Relaxed point defects in YO4Au2Ca2Cl (P-3m1)

Each is one defect in a periodic cell, named by the atoms that it adds and removes. Nearby atoms may have rearranged, and its site needn't be the most stable one. Unless it was free, the lattice is the bulk crystal's, which may come from another functional.

Au in place of one O atom (Au15Ca14Cl7O27Y7, charge -4, atomic moments summing to 0.5 μB), relaxed in r2SCAN:
70
Lattice="7.3372 6.3542 0 -1.8343 9.5313 0 0 0 15.3171" pbc="T T T"
Y 0.087 6.307 0.162
Y -1.797 9.414 0.331
O 5.377 11.792 0.832
O 5.388 5.176 0.932
O 2.091 5.448 0.854
O 3.55 8.626 0.858
O 1.859 11.722 0.857
O 0.194 8.367 1.009
Au 0.012 3.394 2.167
Au 1.992 5.402 2.905
Au 3.644 8.55 2.884
Au 1.825 11.705 2.901
Au 5.396 11.748 2.888
Au 0.126 0.858 2.991
Au 5.376 5.163 2.979
Au 0.176 8.261 3.044
O 1.874 5.277 4.947
O 3.7 8.502 4.915
O 1.824 11.6 4.939
O 5.395 11.703 4.937
O 5.408 5.22 5.035
O 0.105 8.331 5.086
O 0.048 2.126 5.274
Ca -0.049 4.239 5.294
Ca 5.554 7.402 5.442
Ca -0.009 10.52 5.531
Ca 5.485 13.797 5.515
Ca 3.621 4.159 5.605
Ca 1.945 7.354 5.603
Ca 3.65 10.584 5.594
Cl -0.003 6.303 7.637
Cl 3.671 6.333 7.606
Cl -1.758 9.428 7.649
Cl 5.47 9.589 7.621
Cl 3.67 12.701 7.646
Cl 1.871 3.146 7.701
Cl 1.839 9.525 7.678
Ca 1.811 5.28 9.644
Ca -0.009 2.096 9.665
Ca 5.542 5.309 9.666
Ca -0.006 8.477 9.74
Ca 1.799 11.65 9.729
Ca 5.512 11.648 9.661
Ca 3.728 8.436 9.78
O 5.564 7.377 10.057
O 3.668 4.257 10.234
O 3.661 10.632 10.246
O -0.014 4.226 10.332
O 1.811 7.377 10.257
O -0.011 10.58 10.449
O 5.523 13.742 10.373
Au 3.69 4.302 12.246
Au 1.781 7.361 12.3
Au 3.616 10.687 12.27
Au 0.021 4.224 12.362
Au 5.562 13.803 12.401
Au -0.082 10.638 12.487
Au 4.691 7.977 12.599
O 3.705 4.371 14.248
O 1.736 7.438 14.318
O 3.555 10.698 14.29
O 0.043 4.241 14.392
O 5.603 13.841 14.417
O -0.158 10.665 14.531
O 5.846 7.562 15.048
Y 1.958 3.311 15.243
Y 3.829 6.538 15.194
Y 1.769 9.563 15.231
Y 5.408 9.65 15.182
Y 3.655 12.773 15.197

Au in place of one Ca atom (Au15Ca13Cl7O28Y7, charge +1, atomic moments summing to 1.8 μB), relaxed in r2SCAN:
70
Lattice="7.3372 6.3542 0 -1.8343 9.5313 0 0 0 15.3171" pbc="T T T"
Y 3.645 6.359 0.041
Y 7.325 6.361 0.018
Y 1.849 3.195 0.071
Y 1.843 9.541 0.078
Y 5.475 9.55 0.08
O -0.006 2.123 0.913
O 1.793 5.324 0.916
O 5.508 5.289 0.902
O -0.026 8.456 0.915
O 1.867 11.688 0.93
O 5.494 11.693 0.887
O 3.66 8.476 0.967
Au -0.008 2.121 2.931
Au 1.801 5.31 2.937
Au 5.5 5.3 2.923
Au -0.004 8.467 2.933
Au 1.85 11.66 2.946
Au 5.516 11.67 2.91
Au 3.666 8.457 2.979
O -0.009 2.121 4.931
O 1.812 5.296 4.94
O 5.489 5.302 4.929
O 0.013 8.483 4.936
O 1.843 11.64 4.948
O 5.526 11.657 4.916
O 3.671 8.451 4.979
Ca -0.005 4.222 5.629
Ca 3.653 4.232 5.578
Ca 1.827 7.406 5.598
Ca 5.517 7.409 5.63
Ca -0.009 10.605 5.595
Ca 3.695 10.586 5.569
Ca 5.504 13.781 5.559
Cl 1.857 3.207 7.606
Cl -1.818 9.478 7.575
Cl 1.792 9.554 7.622
Cl 5.462 9.55 7.606
Cl 3.714 12.733 7.618
Cl 0.012 6.33 7.671
Cl 3.675 6.359 7.656
Ca 1.87 11.782 9.545
Ca 5.572 5.364 9.645
Ca -0.016 8.474 9.633
Ca 3.592 8.542 9.561
Ca 1.841 5.251 9.68
Ca 5.508 11.542 9.664
O 3.742 4.322 10.333
O 1.82 7.408 10.323
O 3.596 10.623 10.335
O 5.517 13.695 10.288
O 0.02 4.147 10.45
O 5.367 7.546 10.418
O 0.208 10.628 10.428
Au 0.043 1.419 10.556
Au 3.697 4.286 12.347
Au 1.874 7.462 12.339
Au 3.558 10.578 12.349
Au 5.506 13.745 12.297
Au 0.004 4.216 12.388
Au 5.228 7.501 12.43
Au 0.319 10.581 12.44
O 5.501 13.81 14.313
O -0.01 4.213 14.362
O 3.635 4.256 14.365
O 5.449 7.442 14.414
O 1.85 7.451 14.361
O 0.042 10.604 14.423
O 3.65 10.568 14.366
Y -0.014 6.387 15.278
Y 3.664 12.728 15.253

Au in place of one Ca atom (Au15Ca13Cl7O28Y7, charge -1), loosely relaxed in r2SCAN:
70
Lattice="7.3372 6.3542 0 -1.8343 9.5313 0 0 0 15.3171" pbc="T T T"
Y 1.833 3.16 0.041
Y 5.504 9.516 0.024
Y 5.503 15.849 0.038
O 5.495 5.24 0.913
O 1.824 5.299 0.923
O 0.005 8.406 0.909
O 3.651 8.447 0.939
O 1.873 11.635 0.923
O 5.493 11.659 0.896
O -0.005 2.083 0.957
Au 1.819 5.293 2.94
Au 5.485 5.268 2.928
Au 0.017 8.441 2.923
Au 1.85 11.627 2.937
Au 5.511 11.64 2.914
Au -0.004 2.1 2.966
Au 3.658 8.443 2.953
O 5.478 5.284 4.936
O 0.018 8.47 4.932
O 1.836 11.621 4.947
O 5.522 11.628 4.926
O -0.008 2.11 4.971
O 1.812 5.282 4.95
O 3.666 8.441 4.962
Ca 5.503 13.759 5.536
Ca -0.005 4.214 5.65
Ca 3.648 4.211 5.587
Ca 1.829 7.394 5.598
Ca 5.508 7.394 5.628
Ca -0.009 10.585 5.614
Ca 3.688 10.569 5.575
Cl 5.51 15.772 7.509
Cl 1.861 3.195 7.601
Cl 0.006 6.347 7.625
Cl 3.674 6.36 7.634
Cl 1.795 9.541 7.619
Cl 5.458 9.531 7.592
Cl 3.687 12.714 7.598
Ca 3.612 8.541 9.616
Ca 1.846 11.76 9.611
Ca 1.826 5.27 9.7
Ca 5.571 5.358 9.666
Ca -0.048 8.482 9.687
Ca 5.539 11.541 9.678
O 3.741 4.311 10.33
O 1.814 7.437 10.292
O 3.609 10.629 10.318
O 5.491 13.686 10.295
Au 0.019 1.35 10.431
O 0.032 4.355 10.43
O 5.329 7.48 10.434
O 0.205 10.599 10.452
Au 3.698 4.261 12.344
Au 1.838 7.426 12.311
Au 3.631 10.588 12.334
Au 5.495 13.72 12.31
Au 0.013 4.283 12.403
Au 5.277 7.423 12.46
Au 0.246 10.559 12.478
O 1.848 7.397 14.342
O 5.501 13.771 14.335
O 0.004 4.171 14.431
O 3.642 4.214 14.367
O 3.678 10.546 14.362
O 5.497 7.392 14.454
O 0.005 10.571 14.469
Y -0.001 6.321 15.221
Y 3.667 12.685 15.24
Y 3.658 6.33 15.302
Y 1.843 9.501 15.307

Au in place of one Y atom (Au15Ca14Cl7O28Y6, charge -2), relaxed in r2SCAN:
70
Lattice="7.3372 6.3542 0 -1.8343 9.5313 0 0 0 15.3171" pbc="T T T"
Au 0.01 0.01 0.003
Y 1.824 3.167 0.012
Y -0.014 6.369 0.001
Y 3.683 6.365 0.003
O 1.835 5.301 0.943
O 5.276 5.171 1.028
O 3.669 8.486 0.988
O 1.838 11.645 0.983
O 5.486 11.655 0.985
O -0.008 2.434 1.058
O 0.26 8.319 1.051
Au -0.008 2.258 3.033
Au 5.409 5.242 3.008
Au 1.836 5.3 2.956
Au 0.119 8.404 3.027
Au 3.661 8.481 2.991
Au 1.844 11.65 2.987
Au 5.498 11.643 2.99
O 1.834 5.296 4.987
O 5.507 5.299 5.033
O -0.004 8.473 5.049
O 3.665 8.476 5.017
O 1.84 11.649 5.013
O 5.501 11.645 5.016
O 0.001 2.116 5.054
Ca 0.004 4.241 5.6
Ca 3.667 4.238 5.587
Ca 1.835 7.408 5.598
Ca 5.501 7.414 5.595
Ca 0.004 10.59 5.597
Ca 3.669 10.59 5.607
Ca 5.501 13.765 5.595
Cl 1.84 3.183 7.655
Cl 0.003 6.349 7.653
Cl 3.662 6.353 7.65
Cl 7.336 6.354 7.657
Cl 1.84 9.534 7.663
Cl 5.497 9.537 7.661
Cl 3.661 12.703 7.659
Ca 0 2.121 9.718
Ca 1.832 5.297 9.706
Ca 5.497 5.296 9.716
Ca 0 8.472 9.719
Ca 3.666 8.478 9.718
Ca 1.835 11.648 9.726
Ca 5.497 11.645 9.714
O 0 4.241 10.297
O 3.661 4.237 10.301
O 1.837 7.41 10.297
O 5.505 7.412 10.265
O -0.006 10.587 10.281
O 3.666 10.59 10.328
O 5.5 13.769 10.259
Au 0.002 4.246 12.323
Au 3.652 4.24 12.327
Au 1.84 7.41 12.323
Au 5.384 7.484 12.287
Au 0.091 10.648 12.305
Au 5.506 13.629 12.281
Au 3.663 10.591 12.359
O 0.011 4.239 14.328
O 3.657 4.25 14.331
O 1.827 7.409 14.326
O 5.233 7.574 14.262
O 0.222 10.725 14.286
O 5.503 13.46 14.256
O 3.661 10.593 14.373
Y 1.815 9.529 15.312
Y 5.51 9.524 15.311
Y 3.672 12.73 15.304

Au in place of one Y atom (Au15Ca14Cl7O28Y6, charge -1, atomic moments summing to 1 μB), relaxed in r2SCAN:
70
Lattice="7.3372 6.3542 0 -1.8343 9.5313 0 0 0 15.3171" pbc="T T T"
Y 3.704 6.372 0.001
Y 5.526 9.562 0.035
Y 1.801 3.201 0.054
O 1.873 5.334 0.943
O 5.632 5.311 0.85
O 0.003 8.399 0.923
O 1.826 11.622 0.914
O 3.639 8.483 0.953
O 5.481 11.674 0.998
O -0.012 2.679 1.17
Au 5.596 5.309 2.867
Au -0.012 8.449 2.928
Au 1.831 11.625 2.928
Au 1.847 5.321 2.957
Au 3.653 8.476 2.964
Au 5.499 11.658 3.007
Au -0.008 2.373 3.118
O 5.522 5.302 4.89
O 1.845 11.644 4.949
O 1.836 5.307 4.981
O -0.003 8.486 4.951
O 3.665 8.48 4.984
O 5.518 11.658 5.03
O 0.007 2.125 5.121
Ca 3.687 4.241 5.517
Ca 1.827 7.425 5.581
Ca 5.498 7.405 5.576
Ca 0.018 10.592 5.604
Ca 3.676 10.597 5.597
Ca 5.505 13.784 5.587
Ca 0.016 4.255 5.666
Cl 3.674 6.349 7.641
Cl 0.02 6.375 7.645
Cl 3.632 12.716 7.628
Cl -0.001 0.002 7.657
Cl 1.868 3.174 7.686
Cl 1.825 9.541 7.673
Cl 5.479 9.516 7.669
Ca 5.484 11.635 9.649
Ca -0.004 2.106 9.727
Ca 1.824 5.294 9.716
Ca 5.482 5.298 9.709
Ca 0.002 8.485 9.737
Ca 3.673 8.465 9.732
Ca 1.813 11.649 9.797
O 5.493 13.765 10.193
O -0.019 4.232 10.284
O 1.835 7.41 10.331
O 3.663 10.583 10.334
O 3.654 4.247 10.365
O 5.503 7.404 10.362
O -0.022 10.588 10.425
Au 5.508 13.517 12.196
Au -0.001 4.23 12.307
Au 3.667 4.264 12.385
Au 1.847 7.411 12.351
Au 5.513 7.441 12.385
Au -0.1 10.574 12.448
Au 3.651 10.568 12.357
O 5.512 13.211 14.144
O 0.018 4.214 14.316
O 3.674 4.267 14.399
O 1.862 7.404 14.362
O 5.497 7.49 14.39
O 3.628 10.556 14.372
O -0.131 10.578 14.466
Y -0.027 6.326 15.28
Au 7.336 6.355 15.313
Y 1.798 9.516 15.314
Y 3.7 12.69 15.261

Au in place of one Y atom (Au15Ca14Cl7O28Y6, charge -3, atomic moments summing to 0.7 μB), relaxed in r2SCAN:
70
Lattice="7.3372 6.3542 0 -1.8343 9.5313 0 0 0 15.3171" pbc="T T T"
Y 1.833 3.162 0.017
Y -0.022 6.357 0.012
Y 3.675 6.37 0.012
Au -1.802 9.547 0.04
O 1.831 5.296 0.936
O 3.698 8.495 1.014
O 1.831 11.617 1.015
O 5.463 11.675 1.014
O 5.042 5.039 1.133
O 0.48 8.19 1.146
O -0.008 2.678 1.15
Au 1.834 5.298 2.952
Au 3.67 8.485 3.01
Au 1.845 11.638 3.011
Au 5.488 11.649 3.011
Au -0.005 2.357 3.09
Au 5.306 5.191 3.076
Au 0.205 8.35 3.086
O 1.835 5.298 4.992
O 3.663 8.475 5.042
O 5.503 11.646 5.043
O 1.839 11.652 5.042
O 0.003 2.116 5.105
O 5.507 5.301 5.094
O -0.007 8.474 5.1
Ca 0.008 4.248 5.605
Ca 3.658 4.239 5.597
Ca 1.838 7.404 5.605
Ca 5.5 7.418 5.598
Ca 0.006 10.591 5.605
Ca 3.67 10.59 5.598
Ca 5.5 13.764 5.603
Cl 1.841 3.191 7.653
Cl 0.007 6.344 7.653
Cl 3.655 6.353 7.652
Cl 7.335 6.354 7.656
Cl 1.847 9.533 7.66
Cl 5.493 9.542 7.66
Cl 3.66 12.697 7.658
Ca -0.001 2.122 9.709
Ca 1.831 5.297 9.714
Ca 5.495 5.297 9.71
Ca 0.001 8.468 9.714
Ca 3.662 8.484 9.711
Ca 1.843 11.649 9.711
Ca 5.492 11.639 9.708
O 5.507 7.413 10.217
O -0.006 10.586 10.213
O 5.498 13.77 10.208
O -0.002 4.24 10.269
O 3.661 4.235 10.271
O 1.838 7.411 10.271
O 3.665 10.59 10.321
Au 5.298 7.535 12.233
Au 0.195 10.701 12.23
Au 5.502 13.535 12.225
Au 0.009 4.239 12.3
Au 3.65 4.251 12.302
Au 1.828 7.407 12.303
Au 3.663 10.594 12.361
O 5.029 7.69 14.175
O 0.461 10.857 14.173
O 5.499 13.227 14.167
O 0.031 4.216 14.297
O 3.662 4.275 14.298
O 1.796 7.398 14.298
O 3.663 10.594 14.377
Y 1.818 9.522 15.302
Y 5.515 9.532 15.298
Y 3.661 12.73 15.296
